Relaxed surfaces of Ca4Ti4O11 (Pm)

Miller indices refer to the conventional cell with roughly a = 5.5 Å, b = 7.7 Å, c = 5.4 Å, beta = 90.1°. A slab's termination, or an adsorbate's site, needn't be the most stable one. Unless it was free, the lattice is the bulk crystal's, which may come from another functional.

A (010) slab (16 Ca, 44 O and 16 Ti atoms, net moment 3.9 μB), relaxed in r2SCAN:
76
Lattice="5.4671 0 0 0.0081 10.75 0 0 0 30.2992" pbc="T T F"
O 0.212 2.322 7.434
Ca 5.429 0.147 7.872
Ca 2.532 2.569 7.866
O 3.931 4.03 8.901
O 1.305 9.398 8.876
O 4.129 9.332 8.988
Ti 5.415 2.869 9.166
O 1.327 4.134 9.18
O 4.053 1.279 9.424
Ti 2.734 10.515 9.384
O 1.387 1.328 9.581
Ti 2.784 5.412 9.577
Ti 0.066 8.084 9.63
O 4.244 6.676 9.814
O 1.493 6.82 9.846
Ca 2.852 2.53 11.227
Ca 0.124 0.272 11.305
O 5.252 3.018 11.278
O 2.755 4.893 11.334
Ca 0.168 5.354 11.323
O 2.645 10.281 11.272
Ca 2.964 7.97 11.426
O 5.428 8.623 11.356
O 1.518 1.514 12.89
O 4.201 1.155 13.003
O 4.315 6.538 12.979
O 1.61 6.918 13.003
Ti 5.428 2.726 13.213
Ti 2.736 5.352 13.184
Ti 2.703 10.711 13.151
Ti 5.465 8.073 13.338
O 1.149 4.239 13.495
O 3.895 9.228 13.591
O 3.897 3.892 13.666
O 1.211 9.626 13.671
O 0.123 2.245 15.116
Ca 2.485 2.761 15.121
Ca 5.257 5.328 15.137
O 0.127 7.62 15.183
Ca 2.489 8.136 15.178
Ca 5.262 10.703 15.163
O 1.207 4.251 16.628
O 3.901 9.267 16.633
O 3.891 3.853 16.708
O 1.153 9.614 16.804
Ti 5.461 2.698 16.962
Ti 2.699 5.336 17.149
Ti 5.432 8.101 17.087
Ti 2.74 10.727 17.116
O 4.311 1.163 17.321
O 1.606 1.543 17.296
O 4.205 6.53 17.296
O 1.522 6.889 17.409
Ca 2.96 2.595 18.873
O 5.424 3.248 18.943
O 2.641 4.906 19.028
Ca 0.128 5.648 18.994
O 5.256 8.393 19.021
O 2.759 10.268 18.965
Ca 0.172 10.729 18.976
Ca 2.856 7.905 19.072
O 4.24 1.301 20.486
O 1.489 1.445 20.453
Ti 2.78 0.037 20.722
Ti 0.062 2.709 20.669
O 1.391 6.703 20.718
Ti 2.73 5.14 20.915
O 4.057 6.654 20.875
Ti 5.42 8.244 21.133
O 1.331 9.509 21.119
O 4.125 3.956 21.312
O 1.301 4.023 21.423
O 3.935 9.405 21.398
Ca 5.433 5.523 22.428
Ca 2.536 7.944 22.433
O 0.216 7.697 22.865

A (110) slab (12 Ca, 33 O and 12 Ti atoms, net moment 4 μB), relaxed in r2SCAN with the first 24 atoms held:
57
Lattice="5.375 0 0 -0.0041 9.3943 0 0 0 28.4073" pbc="T T F"
Ca 2.602 7.812 11.758
O 2.269 3.191 11.864
O 1.506 0.482 12.005
O 4.234 1.213 11.956
Ca 5.293 3.373 12.118
O 3.817 5.511 12.298
Ti 2.665 1.689 13.087
Ti 0.022 6.339 13.111
O 1.502 7.38 13.792
Ca 0.042 0.029 14.009
O 0.454 4.78 14.084
O 1.104 2.098 14.237
O 3.817 2.854 14.2
O 3.117 0.223 14.281
Ca 2.769 4.986 14.373
O 4.23 7.098 14.467
Ti 0.022 3.355 15.246
Ti 2.661 8.015 15.283
O 1.1 8.971 16.041
Ca 2.602 1.6 16.204
O 2.265 6.373 16.31
O 4.23 4.394 16.402
O 1.502 3.664 16.451
Ca 5.289 6.555 16.564
O 3.336 8.276 7.128
O 4.768 2.49 7.305
Ca 5.039 0.285 7.603
Ti 2.685 8.041 8.719
Ti 0.089 3.166 8.761
O 0.88 8.287 9.098
O 1.523 4.263 9.206
O 0.6 1.56 9.5
O 3.658 9.317 9.63
Ca 5.371 6.221 9.744
O 3.117 6.553 9.726
Ca 2.758 1.96 10.046
O 4.248 3.844 9.987
Ti 0.002 0.198 10.848
Ti 2.636 4.838 10.822
O 1.118 5.747 11.588
O 4.882 1.737 16.545
O 3.813 8.576 16.782
Ti 5.288 0.189 17.507
Ti 2.626 4.877 17.5
Ca 0.02 3.121 18.241
O 1.492 1.175 18.395
O 0.423 7.886 18.61
Ca 2.654 8.267 18.635
O 0.919 5.152 18.704
O 3.22 3.489 18.831
O 4.119 0.724 19.164
O 3.504 6.193 19.235
Ti 2.729 1.885 19.573
Ti 5.318 6.413 19.619
Ca 2.298 4.77 20.732
O 2.076 2.555 21.049
O 0.571 6.141 21.213

A (012) slab (20 Ca, 55 O and 20 Ti atoms, net moment 8 μB), relaxed in r2SCAN with the first 33 atoms held:
95
Lattice="5.4671 0 0 0.004 16.197 0 0 0 27.451" pbc="T T F"
Ca 0.195 9.051 11.597
Ca 2.966 0.897 11.753
O 1.175 6.516 11.963
O 2.612 8.872 12.104
O 1.587 15.206 12.199
Ti 0.001 2.757 12.295
O 3.887 6.368 12.335
Ti 2.728 10.746 12.306
O 4.274 15.041 12.58
Ca 2.484 4.556 12.863
Ca 5.254 12.613 12.981
O 1.583 2.091 13.283
O 0.118 4.386 13.347
Ti 0.001 6.315 13.546
O 1.175 10.798 13.47
Ti 2.728 14.492 13.624
O 4.27 1.98 13.684
O 5.348 8.271 13.814
O 3.887 10.68 13.852
Ca 0.191 0.06 14.132
Ca 2.966 8.104 14.288
O 1.175 13.722 14.498
O 2.612 16.079 14.639
O 1.583 6.215 14.734
Ti 2.724 1.755 14.841
Ti 5.468 9.963 14.83
O 3.887 13.575 14.871
O 4.27 6.051 15.116
Ca 2.484 11.763 15.398
Ca 5.25 3.623 15.517
O 1.583 9.298 15.818
O 0.118 11.592 15.882
O 1.171 1.808 16.005
O 3.454 15.671 7.165
O 5.414 7.105 7.364
Ca 1.881 6.082 7.794
Ca 5.087 14.299 8.016
O 1.11 4.054 8.469
O 1.16 12.485 8.467
Ti 2.716 0.139 8.578
O 5.045 10.086 8.601
Ti 5.464 8.3 8.67
O 3.906 12.562 8.836
O 3.056 1.968 8.948
Ca 2.703 10.635 8.874
O 0.938 15.969 8.991
Ca 5.415 2.061 9.239
O 1.72 8.114 9.302
Ti 5.412 11.822 9.625
Ti 2.512 3.726 9.699
O 2.991 5.529 9.679
O 3.675 15.498 9.896
O 4.506 7.732 10.101
Ca 2.49 13.471 10.367
Ca 5.176 5.406 10.557
O 1.506 11.063 10.748
O 0.148 13.507 10.678
O 1.289 3.505 11.008
Ti 2.745 7.224 11.007
O 4.026 3.413 11.053
Ti 5.445 15.351 11.073
O 4.218 11.117 11.185
O 5.363 1.072 11.272
Ti 0.036 13.547 16.044
Ti 2.785 5.472 16.096
O 4.3 9.173 16.32
O 3.895 1.495 16.401
O 0.045 15.48 16.359
Ca 0.273 7.27 16.51
Ca 2.878 15.288 16.719
O 1.059 4.849 17.066
O 2.546 7.118 17.121
Ti 0.022 0.981 17.361
Ti 2.734 9.007 17.418
O 1.438 13.347 17.397
O 3.826 4.714 17.51
O 4.105 13.49 17.473
Ca 0.07 10.753 17.946
O 2.623 10.943 17.888
Ca 2.749 2.715 17.982
O 5.191 2.613 18.45
O 1.701 0.424 18.493
Ti 0.229 4.381 18.633
O 0.957 8.719 18.561
Ti 3.078 12.598 18.674
O 4.428 16.089 18.897
Ca 2.857 6.092 19.11
Ca 0.2 14.156 19.097
O 3.656 8.487 19.177
O 1.75 4.178 19.534
O 5.179 6.096 19.543
O 4.57 12.141 19.545
Ti 5.26 7.935 19.682
Ti 2.84 15.863 19.681
O 2.412 14.07 19.868

A (021) slab (16 Ca, 44 O and 16 Ti atoms, net moment 3.8 μB), relaxed in r2SCAN with the first 29 atoms held:
76
Lattice="5.4671 0 0 0.0081 13.1881 0 0 0 27.2305" pbc="T T F"
O 1.591 8.847 11.433
O 4.278 8.525 11.696
O 1.587 2.573 11.883
O 4.274 2.218 12.1
O 5.352 4.782 12.317
Ti 2.732 7.674 12.512
Ca 2.492 11.103 12.511
Ti 2.728 1.168 12.635
Ca 2.97 4.373 12.608
O 0.126 10.685 12.808
O 1.175 0.034 12.906
O 3.895 12.888 13.125
O 1.179 7.046 13.493
O 3.891 6.729 13.737
Ca 0.195 2.317 14.069
Ti 0.005 5.579 14.123
Ca 5.258 8.81 14.141
Ti 0.009 12.146 14.084
O 2.612 1.878 14.381
O 1.587 4.466 14.546
O 4.274 4.144 14.81
O 1.591 11.38 14.997
O 4.278 11.025 15.213
O 5.348 0.401 15.431
Ti 2.728 3.293 15.626
Ca 2.488 6.722 15.625
Ti 2.732 9.974 15.749
Ca 2.974 13.179 15.722
O 0.122 6.303 15.922
O 5.225 2.28 7.007
Ca 5.185 4.255 7.971
Ca 0.259 10.905 7.979
Ti 0.103 0.967 8.097
Ti 0.167 7.592 8.057
O 2.548 10.572 8.095
O 1.796 0.237 8.272
O 4.44 12.729 8.424
O 1.765 7.052 8.686
O 4.399 6.423 8.752
O 5.29 9.081 9.173
Ti 2.768 11.956 9.194
Ti 2.722 5.486 9.403
Ca 2.971 8.837 9.588
O 0.095 1.803 9.71
Ca 2.509 2.24 9.67
O 1.161 4.391 9.749
O 3.896 4.013 9.969
O 1.164 11.431 10.231
O 3.865 11.1 10.545
Ti 5.461 3.361 11.006
Ti 0.01 9.942 11.016
Ca 0.198 6.681 11.075
Ca 5.232 13.108 11.108
O 2.684 6.283 11.209
O 1.166 8.879 16.041
O 3.86 8.524 16.202
O 1.105 2.62 16.468
O 3.771 2.217 16.833
Ca 5.243 4.418 17.13
O 2.758 4.782 17.097
Ca 0.195 11.122 17.079
Ti 5.426 1.337 17.422
Ti 0.02 7.858 17.364
O 2.546 10.837 17.474
O 1.608 0.27 18.012
O 4.409 12.884 17.967
O 1.707 7.288 18.23
O 4.481 6.558 18.436
O 5.182 9.301 18.392
Ti 2.803 5.825 18.615
Ca 2.37 2.652 18.725
Ti 2.852 12.229 18.684
O 0.031 2.471 18.778
Ca 2.99 9.172 19.023
O 2.495 4.607 19.796
O 2.836 11.199 20.064

A (210) slab (16 Ca, 44 O and 16 Ti atoms, net moment 8 μB), relaxed in r2SCAN with the first 29 atoms held:
76
Lattice="5.375 0 0 -0.0041 16.2278 0 0 0 25.3004" pbc="T T F"
Ca 2.773 6.44 11.006
Ca 5.293 14.54 10.97
O 1.108 0.78 11.128
O 1.506 8.901 11.103
Ti 0.027 4.632 11.399
Ti 2.665 12.655 11.44
O 3.821 0.319 11.728
O 4.234 8.445 11.675
Ca 2.606 2.681 11.84
Ca 0.042 10.806 11.872
O 3.117 10.919 12.186
O 1.506 4.598 12.643
Ti 0.027 0.893 12.737
Ti 2.665 9.103 12.711
O 1.104 12.733 12.658
O 4.234 5.314 12.795
O 3.817 13.471 12.829
O 2.269 7.242 13.249
O 0.454 15.355 13.245
Ca 5.293 7.347 13.543
Ca 2.769 15.474 13.58
O 1.506 1.708 13.677
O 1.104 9.815 13.702
Ti 2.665 5.462 14.014
Ti 0.022 13.667 13.973
O 4.234 1.252 14.249
O 3.817 9.354 14.302
Ca 0.042 3.613 14.446
Ca 2.602 11.716 14.413
Ti 2.584 7.028 7.809
O 0.475 13.36 7.823
Ti 0.061 15.136 7.795
O 4.348 3.428 7.869
O 2.161 5.248 7.865
O 3.653 11.574 7.875
O 1.286 8.065 8.439
Ca 5.373 5.317 8.532
O 1.382 16.126 8.455
Ca 2.625 13.461 8.574
Ti 2.893 3.635 8.867
O 3.956 7.319 8.949
Ti 5.122 11.77 8.853
O 4.086 15.469 8.959
Ca 5.359 1.776 9.268
Ca 2.663 9.945 9.328
O 4.981 10.016 9.55
O 3.056 1.886 9.587
O 1.57 11.859 9.947
O 1.043 3.685 9.964
Ti 0.047 8.215 10.131
Ti 2.611 0.069 10.162
O 4.272 12.637 10.235
O 3.748 4.486 10.262
O 0.462 6.333 10.631
O 2.215 14.452 10.694
O 3.136 3.832 14.811
O 4.804 11.929 14.993
O 0.909 5.61 15.13
Ti 0.066 10.139 15.264
O 1.655 13.628 15.375
O 4.413 14.696 15.426
Ti 2.708 1.995 15.47
O 3.529 6.334 15.993
O 0.361 8.206 15.964
Ca 2.632 8.535 16.02
O 2.229 0.071 16.083
Ca 5.363 0.755 16.197
O 1.161 2.692 16.209
Ti 5.349 6.465 16.449
O 1.409 10.734 16.352
Ti 2.89 14.574 16.397
O 3.773 2.27 16.845
Ca 2.357 4.449 17.036
Ca 0.126 12.699 16.973
O 3.473 13.68 17.788
O 0.69 5.79 17.877

A (001) slab (8 Ca, 22 O and 8 Ti atoms, net moment 2 μB), relaxed in r2SCAN with the first 15 atoms held:
38
Lattice="5.4671 0 0 0 7.6396 0 0 0 25.3551" pbc="T T F"
O 5.348 3.82 10.921
Ca 2.484 0 11.256
Ti 0.001 1.886 11.317
Ti 0.001 5.754 11.317
Ca 2.966 3.82 11.423
O 0.118 0 11.769
O 1.583 2.186 12.47
O 1.583 5.454 12.47
O 4.27 2.157 12.885
O 4.27 5.482 12.885
Ca 0.191 3.82 13.945
Ca 5.25 0 14.069
Ti 2.724 1.986 14.051
Ti 2.724 5.654 14.051
O 2.608 3.82 14.483
O 4.376 1.954 7.727
O 4.376 5.686 7.727
Ca 0.014 0 8.387
Ca 0.079 3.82 8.608
Ti 2.91 1.959 8.71
O 2.398 3.82 8.652
Ti 2.91 5.681 8.71
O 1.078 1.612 9.725
O 1.078 6.028 9.725
O 3.757 1.654 10.298
O 3.757 5.986 10.298
O 1.021 1.647 15.057
O 1.021 5.992 15.057
O 3.777 1.602 15.578
O 3.777 6.037 15.578
O 5.225 3.82 16.614
Ti 0.222 1.852 16.678
Ti 0.222 5.788 16.678
Ca 2.875 3.82 16.768
Ca 2.848 0 16.963
O 5.248 0 17.168
O 1.711 1.995 17.615
O 1.711 5.644 17.615

A (100) slab (8 Ca, 22 O and 8 Ti atoms, net moment 2.1 μB), relaxed in r2SCAN with the first 15 atoms held:
38
Lattice="5.375 0 0 0 7.6396 0 0 0 25.5443" pbc="T T F"
Ca 0.046 0 11.178
O 2.273 3.82 11.274
Ti 2.669 1.886 11.395
Ti 2.669 5.754 11.395
O 3.121 0 11.512
Ca 5.297 3.82 11.587
O 1.108 1.55 12.567
O 1.108 6.09 12.567
O 3.821 2.186 12.977
O 3.821 5.454 12.977
Ca 2.606 0 13.878
O 0.458 3.82 14.004
Ti 0.027 1.986 14.12
Ti 0.027 5.654 14.12
Ca 2.773 3.82 14.359
O 3.759 1.928 7.749
O 3.759 5.711 7.749
O 0.499 3.82 8.345
Ca 2.656 0 8.417
Ti 5.233 2.053 8.693
Ti 5.233 5.587 8.693
Ca 2.693 3.82 8.839
O 1.605 1.608 9.778
O 1.605 6.032 9.778
O 4.335 2.171 10.304
O 4.335 5.469 10.304
O 1.684 1.644 15.218
O 1.684 5.995 15.218
O 4.391 1.959 15.718
O 4.391 5.681 15.718
Ti 2.513 1.834 16.835
O 2.825 3.82 16.848
Ti 2.513 5.806 16.835
Ca 5.336 0 16.851
Ca 5.337 3.82 16.986
O 3.072 0 17.207
O 1.03 1.9 17.784
O 1.03 5.74 17.784
